Relaxed structures from a DFT study of SiCH3 adsorbed on Si-terminated hexagonal MoSi2(10-11)

They can include metastable forms and reference structures, such as a clean host or a free molecule. Learned potentials proposed many of the starting structures, and made any amorphous part.

A slab (CH3Mo18Si43), relaxed in rev-vdW-DF2 with the first 27 atoms held:
65
Lattice="10.3614 0 0 -1.1248 10.3002 0 0 0 22.5" pbc="T T F"
Si 4.466 0.665 6
Si 9.451 2.389 6.018
Si 7.545 4.098 6
Si 2.169 5.822 6.018
Si 0.262 7.532 6
Si 5.248 9.255 6.018
Si 1.502 1.751 6.596
Si 4.58 5.184 6.596
Si 7.659 8.617 6.596
Si 7.383 1.099 7.139
Mo 5.476 2.832 7.148
Si 0.1 4.532 7.139
Mo 8.555 6.265 7.148
Si 3.179 7.965 7.139
Mo 1.273 9.699 7.148
Mo 9.818 0.487 7.717
Mo 2.536 3.92 7.717
Mo 5.614 7.354 7.717
Si 3.408 1.566 8.296
Mo 8.417 3.292 8.287
Si 6.487 4.999 8.296
Mo 1.134 6.726 8.287
Si -0.796 8.433 8.296
Mo 4.213 10.159 8.287
Si 0.491 2.657 8.839
Si 3.57 6.09 8.839
Si 6.649 9.524 8.839
Si 1.397 0.375 9.358
Si 6.365 2.112 9.429
Si 4.463 3.803 9.387
Si 9.448 5.527 9.432
Si 7.547 7.235 9.377
Si 2.155 8.948 9.412
Si 8.769 1.493 10.074
Si 1.505 4.912 10.092
Si 4.569 8.344 10.098
Si 4.252 0.767 10.539
Mo 2.382 2.547 10.481
Mo 5.416 5.982 10.495
Mo 8.479 9.433 10.495
Si 7.369 4.268 10.6
Si 0.056 7.702 10.574
Mo 6.7 0.215 11.143
Mo 9.832 3.621 11.199
Mo 2.495 7.062 11.169
Mo 8.33 6.483 11.614
Mo 1.032 9.903 11.587
Mo 5.311 3.004 11.661
Si 0.288 1.242 11.808
Si 3.454 4.735 11.872
Si 6.465 8.153 11.88
Si 0.374 5.881 12.23
Si 7.756 2.421 12.254
Si 3.431 9.221 12.296
Si 3.039 1.641 12.83
Si 1.58 3.52 12.831
Si 6.273 5.172 12.848
Si 9.375 8.61 12.824
Si 8.695 0.034 12.872
Si 4.588 6.937 12.873
Si 5.479 0.992 13.292
C 5.917 0.916 15.125
H 6.601 1.733 15.394
H 5.267 10.252 15.361
H 4.999 1.017 15.722

A slab (CH3Mo18Si43), relaxed in rev-vdW-DF2 with the first 27 atoms held:
65
Lattice="10.3614 0 0 -1.1248 10.3002 0 0 0 22.5" pbc="T T F"
Si 4.466 0.665 6
Si 9.451 2.389 6.018
Si 7.545 4.098 6
Si 2.169 5.822 6.018
Si 0.262 7.532 6
Si 5.248 9.255 6.018
Si 1.502 1.751 6.596
Si 4.58 5.184 6.596
Si 7.659 8.617 6.596
Si 7.383 1.099 7.139
Mo 5.476 2.832 7.148
Si 0.1 4.532 7.139
Mo 8.555 6.265 7.148
Si 3.179 7.965 7.139
Mo 1.273 9.699 7.148
Mo 9.818 0.487 7.717
Mo 2.536 3.92 7.717
Mo 5.614 7.354 7.717
Si 3.408 1.566 8.296
Mo 8.417 3.292 8.287
Si 6.487 4.999 8.296
Mo 1.134 6.726 8.287
Si -0.796 8.433 8.296
Mo 4.213 10.159 8.287
Si 0.491 2.657 8.839
Si 3.57 6.09 8.839
Si 6.649 9.524 8.839
Si 1.389 0.374 9.367
Si 6.352 2.116 9.426
Si 4.467 3.803 9.386
Si 9.452 5.529 9.422
Si 7.566 7.226 9.355
Si 2.144 8.97 9.427
Si 8.755 1.486 10.083
Si 1.489 4.907 10.071
Si 4.537 8.354 10.095
Mo 2.353 2.552 10.47
Mo 5.425 6.01 10.492
Mo 8.48 9.425 10.505
Si 4.274 0.812 10.618
Si 7.362 4.26 10.601
Si 0.077 7.699 10.592
Mo 6.71 0.202 11.123
Mo 9.798 3.627 11.168
Mo 2.516 7.029 11.172
Mo 5.273 3.053 11.637
Mo 8.37 6.452 11.607
Mo 1.033 9.934 11.607
Si 6.532 8.079 11.704
Si 0.328 1.302 11.798
Si 3.375 4.673 11.821
Si 0.41 5.826 12.234
Si 7.685 2.406 12.262
Si 3.317 9.216 12.288
Si 8.755 0.068 12.848
Si 3.204 1.748 12.825
Si 1.466 3.435 12.833
Si 6.321 5.169 12.834
Si 9.386 8.593 12.829
Si 4.528 6.837 12.859
Si 5.34 9.21 13.466
C 5.397 9.456 15.336
H 6.571 0.232 15.558
H 4.494 9.028 15.793
H 6.287 8.965 15.751

A slab (CH3Mo18Si43), relaxed in rev-vdW-DF2 with the first 27 atoms held:
65
Lattice="10.3614 0 0 -1.1248 10.3002 0 0 0 22.5" pbc="T T F"
Si 4.466 0.665 6
Si 9.451 2.389 6.018
Si 7.545 4.098 6
Si 2.169 5.822 6.018
Si 0.262 7.532 6
Si 5.248 9.255 6.018
Si 1.502 1.751 6.596
Si 4.58 5.184 6.596
Si 7.659 8.617 6.596
Si 7.383 1.099 7.139
Mo 5.476 2.832 7.148
Si 0.1 4.532 7.139
Mo 8.555 6.265 7.148
Si 3.179 7.965 7.139
Mo 1.273 9.699 7.148
Mo 9.818 0.487 7.717
Mo 2.536 3.92 7.717
Mo 5.614 7.354 7.717
Si 3.408 1.566 8.296
Mo 8.417 3.292 8.287
Si 6.487 4.999 8.296
Mo 1.134 6.726 8.287
Si -0.796 8.433 8.296
Mo 4.213 10.159 8.287
Si 0.491 2.657 8.839
Si 3.57 6.09 8.839
Si 6.649 9.524 8.839
Si 1.381 0.374 9.379
Si 4.475 3.793 9.368
Si 9.448 5.556 9.421
Si 7.548 7.234 9.387
Si 2.16 8.961 9.433
Si 6.379 2.081 9.456
Si 1.505 4.926 10.068
Si 4.582 8.323 10.074
Si 8.749 1.5 10.165
Si 4.249 0.837 10.548
Mo 2.345 2.568 10.483
Si 7.343 4.199 10.542
Mo 5.45 5.963 10.484
Mo 8.485 9.418 10.48
Si 0.073 7.71 10.595
Mo 9.835 3.678 11.121
Mo 6.666 0.139 11.158
Mo 2.532 7.05 11.201
Mo 5.276 3.042 11.631
Mo 8.367 6.453 11.625
Mo 1.032 9.925 11.618
Si 3.403 4.685 11.809
Si 0.281 1.307 11.897
Si 6.516 8.144 11.884
Si 0.438 5.877 12.236
Si 3.422 9.294 12.186
Si 8.77 0.087 12.843
Si 3.198 1.755 12.814
Si 7.931 3.419 12.781
Si 1.472 3.46 12.84
Si 6.136 5.139 12.839
Si 4.622 6.956 12.836
Si 9.338 8.603 12.827
Si 6.604 1.491 13.265
C 6.222 1.193 15.088
H 5.342 0.537 15.173
H 7.071 0.716 15.599
H 5.997 2.149 15.583
